Relaxed structures from a DFT study of SiHCl2 adsorbed on Ni/Si-terminated NiSi(111)

They can include metastable forms and reference structures, such as a clean host or a free molecule. Learned potentials proposed many of the starting structures, and made any amorphous part.

A slab (Cl2HNi42Si49), relaxed in rev-vdW-DF2 with the first 51 atoms held:
94
Lattice="12.2077 0 0 -3.6401 9.4845 0 0 0 25" pbc="T T F"
Si 10.925 0.632 6
Si 5.643 3.794 6
Si 0.36 6.955 6
Ni 10.224 2.833 6.214
Ni 4.942 5.995 6.214
Ni -0.341 9.156 6.214
Si 5.426 0.475 6.349
Si 0.144 3.637 6.349
Si 7.069 6.798 6.349
Si 1.746 1.488 6.425
Si 8.671 4.65 6.425
Si 3.389 7.811 6.425
Ni 3.874 2.291 6.56
Ni -1.409 5.453 6.56
Ni 5.516 8.614 6.56
Si 8.455 1.331 6.774
Si 3.172 4.492 6.774
Si -2.11 7.654 6.774
Ni 6.365 2.25 7.511
Ni 1.083 5.412 7.511
Ni 8.008 8.573 7.511
Ni -0.119 1.743 7.78
Ni 6.806 4.905 7.78
Ni 1.523 8.066 7.78
Si 9.998 2.662 8.517
Si 4.716 5.824 8.517
Si -0.567 8.985 8.517
Ni 2.372 1.702 8.731
Ni 9.297 4.863 8.731
Ni 4.015 8.025 8.731
Si 6.102 0.357 8.942
Si 4.499 2.505 8.866
Si 0.82 3.518 8.942
Si -0.783 5.667 8.866
Si 7.745 6.68 8.942
Si 6.142 8.828 8.866
Ni 8.229 1.16 9.077
Ni 2.947 4.321 9.077
Ni -2.336 7.483 9.077
Si 0.603 0.2 9.291
Si 7.528 3.361 9.291
Si 2.246 6.522 9.291
Ni 10.721 1.119 10.028
Ni 5.438 4.28 10.028
Ni 0.156 7.441 10.028
Ni 4.236 0.612 10.296
Ni -1.046 3.773 10.296
Ni 5.879 6.934 10.296
Si 2.147 1.531 11.033
Si 9.072 4.692 11.033
Si 3.789 7.854 11.033
Ni 6.721 0.558 11.228
Ni 8.363 6.878 11.231
Ni 1.426 3.724 11.257
Si 8.861 1.344 11.426
Si 3.573 4.501 11.418
Si -1.708 7.678 11.408
Si 5.167 2.367 11.501
Si -0.114 5.541 11.46
Si 6.811 8.689 11.485
Ni 0.378 0.009 11.577
Ni 7.309 3.169 11.58
Ni 2.022 6.329 11.578
Si -0.319 2.219 11.769
Si 6.603 5.385 11.799
Si 1.327 8.55 11.793
Ni 4.48 6.297 12.544
Ni -0.794 9.463 12.542
Ni 9.758 3.134 12.58
Ni -1.999 5.79 12.819
Ni 3.271 2.62 12.869
Ni 4.927 8.93 12.858
Si 6.558 0.295 13.636
Si 8.205 6.592 13.642
Ni 5.723 2.529 13.726
Si 1.231 3.451 13.663
Ni 0.434 5.689 13.68
Ni 7.378 8.829 13.706
Si 0.945 0.022 13.938
Ni -0.495 1.835 13.941
Si 7.856 3.237 13.95
Si 2.566 6.357 13.938
Si 9.505 1.219 14.02
Si 4.205 4.403 14.036
Ni 6.409 5.032 13.992
Si -1.061 7.548 14.023
Ni 1.146 8.188 13.984
Si 4.2 0.909 14.236
Si -1.138 4.108 14.242
Si 5.846 7.233 14.231
Si 10.586 4.167 16.54
H 9.615 3.155 17.042
Cl 9.82 6.031 17.059
Cl 0.154 3.881 17.566

A slab (Cl2HNi42Si49), relaxed in rev-vdW-DF2 with the first 51 atoms held:
94
Lattice="12.2077 0 0 -3.6401 9.4845 0 0 0 25" pbc="T T F"
Si 10.925 0.632 6
Si 5.643 3.794 6
Si 0.36 6.955 6
Ni 10.224 2.833 6.214
Ni 4.942 5.995 6.214
Ni -0.341 9.156 6.214
Si 5.426 0.475 6.349
Si 0.144 3.637 6.349
Si 7.069 6.798 6.349
Si 1.746 1.488 6.425
Si 8.671 4.65 6.425
Si 3.389 7.811 6.425
Ni 3.874 2.291 6.56
Ni -1.409 5.453 6.56
Ni 5.516 8.614 6.56
Si 8.455 1.331 6.774
Si 3.172 4.492 6.774
Si -2.11 7.654 6.774
Ni 6.365 2.25 7.511
Ni 1.083 5.412 7.511
Ni 8.008 8.573 7.511
Ni -0.119 1.743 7.78
Ni 6.806 4.905 7.78
Ni 1.523 8.066 7.78
Si 9.998 2.662 8.517
Si 4.716 5.824 8.517
Si -0.567 8.985 8.517
Ni 2.372 1.702 8.731
Ni 9.297 4.863 8.731
Ni 4.015 8.025 8.731
Si 6.102 0.357 8.942
Si 4.499 2.505 8.866
Si 0.82 3.518 8.942
Si -0.783 5.667 8.866
Si 7.745 6.68 8.942
Si 6.142 8.828 8.866
Ni 8.229 1.16 9.077
Ni 2.947 4.321 9.077
Ni -2.336 7.483 9.077
Si 0.603 0.2 9.291
Si 7.528 3.361 9.291
Si 2.246 6.522 9.291
Ni 10.721 1.119 10.028
Ni 5.438 4.28 10.028
Ni 0.156 7.441 10.028
Ni 4.236 0.612 10.296
Ni -1.046 3.773 10.296
Ni 5.879 6.934 10.296
Si 2.147 1.531 11.033
Si 9.072 4.692 11.033
Si 3.789 7.854 11.033
Ni 6.721 0.558 11.228
Ni 8.363 6.878 11.231
Ni 1.426 3.724 11.256
Si 8.861 1.343 11.426
Si 3.573 4.501 11.418
Si -1.708 7.676 11.409
Si 5.168 2.367 11.501
Si -0.114 5.541 11.46
Si 6.811 8.689 11.484
Ni 0.379 0.01 11.578
Ni 7.31 3.168 11.581
Ni 2.022 6.328 11.578
Si -0.318 2.22 11.768
Si 6.603 5.385 11.799
Si 1.327 8.55 11.793
Ni 4.48 6.296 12.544
Ni -0.793 9.462 12.541
Ni 9.759 3.133 12.579
Ni -1.998 5.787 12.82
Ni 3.272 2.619 12.868
Ni 4.927 8.929 12.858
Si 6.559 0.293 13.636
Si 8.206 6.588 13.642
Ni 5.725 2.527 13.725
Si 1.233 3.45 13.662
Ni 0.433 5.688 13.681
Ni 7.379 8.826 13.706
Si 0.946 0.015 13.939
Ni -0.49 1.831 13.939
Si 2.565 6.355 13.938
Si 9.508 1.218 14.019
Si 7.859 3.237 13.952
Si 4.206 4.401 14.036
Ni 6.409 5.029 13.991
Si -1.061 7.547 14.025
Ni 1.146 8.187 13.983
Si 4.201 0.908 14.235
Si -1.136 4.101 14.244
Si 5.847 7.231 14.23
Si 10.597 4.156 16.545
Cl 9.646 5.942 17.028
H 9.741 3.061 17.078
Cl 0.193 4.08 17.561

A slab (Cl2HNi42Si49), relaxed in rev-vdW-DF2 with the first 51 atoms held:
94
Lattice="12.2077 0 0 -3.6401 9.4845 0 0 0 25" pbc="T T F"
Si 10.925 0.632 6
Si 5.643 3.794 6
Si 0.36 6.955 6
Ni 10.224 2.833 6.214
Ni 4.942 5.995 6.214
Ni -0.341 9.156 6.214
Si 5.426 0.475 6.349
Si 0.144 3.637 6.349
Si 7.069 6.798 6.349
Si 1.746 1.488 6.425
Si 8.671 4.65 6.425
Si 3.389 7.811 6.425
Ni 3.874 2.291 6.56
Ni -1.409 5.453 6.56
Ni 5.516 8.614 6.56
Si 8.455 1.331 6.774
Si 3.172 4.492 6.774
Si -2.11 7.654 6.774
Ni 6.365 2.25 7.511
Ni 1.083 5.412 7.511
Ni 8.008 8.573 7.511
Ni -0.119 1.743 7.78
Ni 6.806 4.905 7.78
Ni 1.523 8.066 7.78
Si 9.998 2.662 8.517
Si 4.716 5.824 8.517
Si -0.567 8.985 8.517
Ni 2.372 1.702 8.731
Ni 9.297 4.863 8.731
Ni 4.015 8.025 8.731
Si 6.102 0.357 8.942
Si 4.499 2.505 8.866
Si 0.82 3.518 8.942
Si -0.783 5.667 8.866
Si 7.745 6.68 8.942
Si 6.142 8.828 8.866
Ni 8.229 1.16 9.077
Ni 2.947 4.321 9.077
Ni -2.336 7.483 9.077
Si 0.603 0.2 9.291
Si 7.528 3.361 9.291
Si 2.246 6.522 9.291
Ni 10.721 1.119 10.028
Ni 5.438 4.28 10.028
Ni 0.156 7.441 10.028
Ni 4.236 0.612 10.296
Ni -1.046 3.773 10.296
Ni 5.879 6.934 10.296
Si 2.147 1.531 11.033
Si 9.072 4.692 11.033
Si 3.789 7.854 11.033
Ni 6.725 0.554 11.23
Ni 1.441 3.725 11.224
Ni 8.345 6.877 11.248
Si 8.866 1.363 11.404
Si 3.578 4.53 11.406
Si -1.713 7.666 11.415
Si 5.163 2.368 11.464
Ni 7.304 3.152 11.549
Si -0.12 5.532 11.502
Si 6.807 8.707 11.453
Ni 0.379 0.01 11.577
Ni 2.025 6.334 11.58
Si -0.314 2.231 11.793
Si 6.592 5.372 11.85
Si 1.318 8.546 11.799
Ni 9.774 3.153 12.531
Ni -0.799 9.463 12.539
Ni 4.476 6.313 12.625
Ni 3.275 2.604 12.836
Ni 4.907 8.997 12.826
Ni -2.019 5.792 12.869
Si 6.533 0.292 13.633
Si 1.268 3.483 13.625
Si 8.162 6.668 13.62
Ni 5.719 2.517 13.68
Ni 0.423 5.708 13.73
Ni 7.371 8.903 13.667
Si 0.942 0.073 13.941
Si 7.857 3.192 13.896
Si 9.51 1.275 14.034
Ni -0.491 1.893 13.989
Si 4.172 4.371 13.958
Si 2.546 6.419 13.956
Si -1.093 7.583 14.041
Ni 1.112 8.214 13.993
Ni 6.407 5.046 14.129
Si 4.177 0.928 14.248
Si -1.099 4.089 14.246
Si 5.766 7.417 14.228
H 6.418 4.87 15.828
Si 5.965 6.33 16.238
Cl 4.292 5.996 17.404
Cl 7.532 6.933 17.439

A slab (Cl2HNi42Si49), relaxed in rev-vdW-DF2 with the first 51 atoms held:
94
Lattice="12.2077 0 0 -3.6401 9.4845 0 0 0 25" pbc="T T F"
Si 10.925 0.632 6
Si 5.643 3.794 6
Si 0.36 6.955 6
Ni 10.224 2.833 6.214
Ni 4.942 5.995 6.214
Ni -0.341 9.156 6.214
Si 5.426 0.475 6.349
Si 0.144 3.637 6.349
Si 7.069 6.798 6.349
Si 1.746 1.488 6.425
Si 8.671 4.65 6.425
Si 3.389 7.811 6.425
Ni 3.874 2.291 6.56
Ni -1.409 5.453 6.56
Ni 5.516 8.614 6.56
Si 8.455 1.331 6.774
Si 3.172 4.492 6.774
Si -2.11 7.654 6.774
Ni 6.365 2.25 7.511
Ni 1.083 5.412 7.511
Ni 8.008 8.573 7.511
Ni -0.119 1.743 7.78
Ni 6.806 4.905 7.78
Ni 1.523 8.066 7.78
Si 9.998 2.662 8.517
Si 4.716 5.824 8.517
Si -0.567 8.985 8.517
Ni 2.372 1.702 8.731
Ni 9.297 4.863 8.731
Ni 4.015 8.025 8.731
Si 6.102 0.357 8.942
Si 4.499 2.505 8.866
Si 0.82 3.518 8.942
Si -0.783 5.667 8.866
Si 7.745 6.68 8.942
Si 6.142 8.828 8.866
Ni 8.229 1.16 9.077
Ni 2.947 4.321 9.077
Ni -2.336 7.483 9.077
Si 0.603 0.2 9.291
Si 7.528 3.361 9.291
Si 2.246 6.522 9.291
Ni 10.721 1.119 10.028
Ni 5.438 4.28 10.028
Ni 0.156 7.441 10.028
Ni 4.236 0.612 10.296
Ni -1.046 3.773 10.296
Ni 5.879 6.934 10.296
Si 2.147 1.531 11.033
Si 9.072 4.692 11.033
Si 3.789 7.854 11.033
Ni 6.722 0.559 11.229
Ni 8.364 6.878 11.231
Ni 1.424 3.724 11.259
Si 8.862 1.35 11.423
Si 3.572 4.501 11.417
Si -1.709 7.679 11.406
Si 5.166 2.367 11.502
Si -0.116 5.542 11.461
Si 6.811 8.69 11.484
Ni 0.378 0.011 11.578
Ni 7.308 3.169 11.576
Ni 2.021 6.33 11.579
Si -0.324 2.22 11.771
Si 6.603 5.385 11.799
Si 1.326 8.552 11.793
Ni 4.481 6.297 12.543
Ni -0.795 9.465 12.543
Ni 9.751 3.139 12.602
Ni -1.999 5.79 12.822
Ni 3.269 2.62 12.87
Ni 4.925 8.927 12.854
Si 6.558 0.301 13.636
Si 8.204 6.594 13.642
Ni 5.715 2.532 13.73
Si 1.227 3.449 13.661
Ni 0.437 5.69 13.681
Ni 7.376 8.832 13.707
Si 0.941 0.026 13.94
Ni -0.499 1.841 13.947
Si 7.842 3.238 13.943
Si 2.567 6.361 13.938
Si 9.502 1.212 14.005
Si 4.203 4.406 14.034
Ni 6.405 5.036 13.992
Si -1.06 7.55 14.017
Ni 1.147 8.191 13.984
Si 4.196 0.909 14.242
Si 5.844 7.236 14.233
Si -1.135 4.115 14.257
Si -1.536 4.289 16.57
Cl -2.317 6.165 17.019
Cl 9.318 2.88 17.278
H -0.299 4.137 17.384

A slab (Cl2HNi42Si49), relaxed in rev-vdW-DF2 with the first 51 atoms held:
94
Lattice="12.2077 0 0 -3.6401 9.4845 0 0 0 25" pbc="T T F"
Si 10.925 0.632 6
Si 5.643 3.794 6
Si 0.36 6.955 6
Ni 10.224 2.833 6.214
Ni 4.942 5.995 6.214
Ni -0.341 9.156 6.214
Si 5.426 0.475 6.349
Si 0.144 3.637 6.349
Si 7.069 6.798 6.349
Si 1.746 1.488 6.425
Si 8.671 4.65 6.425
Si 3.389 7.811 6.425
Ni 3.874 2.291 6.56
Ni -1.409 5.453 6.56
Ni 5.516 8.614 6.56
Si 8.455 1.331 6.774
Si 3.172 4.492 6.774
Si -2.11 7.654 6.774
Ni 6.365 2.25 7.511
Ni 1.083 5.412 7.511
Ni 8.008 8.573 7.511
Ni -0.119 1.743 7.78
Ni 6.806 4.905 7.78
Ni 1.523 8.066 7.78
Si 9.998 2.662 8.517
Si 4.716 5.824 8.517
Si -0.567 8.985 8.517
Ni 2.372 1.702 8.731
Ni 9.297 4.863 8.731
Ni 4.015 8.025 8.731
Si 6.102 0.357 8.942
Si 4.499 2.505 8.866
Si 0.82 3.518 8.942
Si -0.783 5.667 8.866
Si 7.745 6.68 8.942
Si 6.142 8.828 8.866
Ni 8.229 1.16 9.077
Ni 2.947 4.321 9.077
Ni -2.336 7.483 9.077
Si 0.603 0.2 9.291
Si 7.528 3.361 9.291
Si 2.246 6.522 9.291
Ni 10.721 1.119 10.028
Ni 5.438 4.28 10.028
Ni 0.156 7.441 10.028
Ni 4.236 0.612 10.296
Ni -1.046 3.773 10.296
Ni 5.879 6.934 10.296
Si 2.147 1.531 11.033
Si 9.072 4.692 11.033
Si 3.789 7.854 11.033
Ni 6.723 0.556 11.234
Ni 1.444 3.718 11.228
Ni 8.352 6.887 11.252
Si 8.865 1.351 11.408
Si 3.58 4.511 11.409
Si -1.707 7.662 11.416
Si 5.158 2.366 11.462
Ni 7.306 3.144 11.549
Si -0.112 5.529 11.49
Si 6.811 8.71 11.451
Ni 0.382 0.005 11.583
Ni 2.027 6.327 11.583
Si -0.317 2.228 11.793
Si 6.613 5.367 11.807
Si 1.324 8.546 11.796
Ni 9.766 3.141 12.543
Ni -0.793 9.459 12.537
Ni 4.478 6.297 12.582
Ni 4.923 8.966 12.828
Ni 3.284 2.61 12.861
Ni -1.999 5.772 12.86
Si 6.554 0.271 13.639
Si 1.263 3.445 13.631
Si 8.203 6.614 13.638
Ni 5.731 2.5 13.67
Ni 0.43 5.681 13.722
Ni 7.377 8.84 13.681
Si 0.945 0.042 13.944
Si 7.853 3.21 13.896
Si 9.504 1.242 14.031
Ni -0.498 1.854 13.982
Si 4.192 4.397 13.991
Si 2.555 6.372 13.958
Si -1.068 7.565 14.039
Ni 1.136 8.187 13.991
Ni 6.393 5.06 14.095
Si 4.194 0.906 14.236
Si -1.091 4.064 14.246
Si 5.804 7.313 14.167
Si 6.298 5.38 16.267
Cl 5.241 7.423 16.443
H 5.48 4.668 17.293
Cl 8.092 5.777 17.254
